Relaxed crystal structures

Bi2InO4F (C2/m), relaxed in HSE06:
{"group": "C2/m", "cell": {"a": 10.706, "b": 3.418, "c": 6.842, "beta": 115.41}, "sites": [["Bi", "4i", 0.1977, 0, 0.7026], ["In", "2a", 0, 0, 0], ["O", "4i", 0.1762, 0, 0.3222], ["O", "4i", 0.3774, 0, 0.0305], ["F", "2d", 0, 0.5, 0.5]]}

InPS4 (I-4), relaxed in HSE06:
{"group": "I-4", "cell": {"a": 5.789, "c": 9.104}, "sites": [["In", "2a", 0, 0, 0], ["P", "2c", 0, 0.5, 0.25], ["S", "8g", 0.1972, 0.2739, 0.3685]]}

SbSe2 (C2/m), relaxed in HSE06:
{"group": "C2/m", "cell": {"a": 16.127, "b": 4.077, "c": 12.844, "beta": 122.32}, "sites": [["Sb", "4i", 0.1258, 0, 0.4376], ["Sb", "4i", 0.1796, 0, 0.0623], ["Se", "4i", 0.1728, 0, 0.858], ["Se", "4i", 0.2927, 0, 0.6423], ["Se", "4i", 0.4135, 0, 0.4376], ["Se", "4i", 0.4681, 0, 0.0641]]}

AsTeSe2 (P1), relaxed in HSE06:
{"group": "P1", "cell": {"a": 6.672, "b": 7.181, "c": 9.316, "alpha": 84.62, "beta": 106.59, "gamma": 124.22}, "sites": [["As", "1a", 0, 0, 0], ["As", "1a", 0.3868, 0.5045, 0.8104], ["Te", "1a", 0.3453, 0.0091, 0.3957], ["Te", "1a", 0.2073, 0.5751, 0.3964], ["Se", "1a", 0.0249, 0.4441, 0.617], ["Se", "1a", 0.1831, 0.3987, 0.0067], ["Se", "1a", 0.584, 0.9003, 0.8625], ["Se", "1a", 0.9356, 0.9593, 0.2445]]}

In2Te2Se (Cc), relaxed in HSE06:
{"group": "Cc", "cell": {"a": 7.495, "b": 13.139, "c": 7.613, "beta": 108.72}, "sites": [["In", "4a", 0, 0.0887, 0], ["In", "4a", 0.0469, 0.2551, 0.5082], ["Te", "4a", 0.1505, 0.2703, 0.8983], ["Te", "4a", 0.1846, 0.0757, 0.3887], ["Se", "4a", 0.144, 0.4124, 0.3662]]}
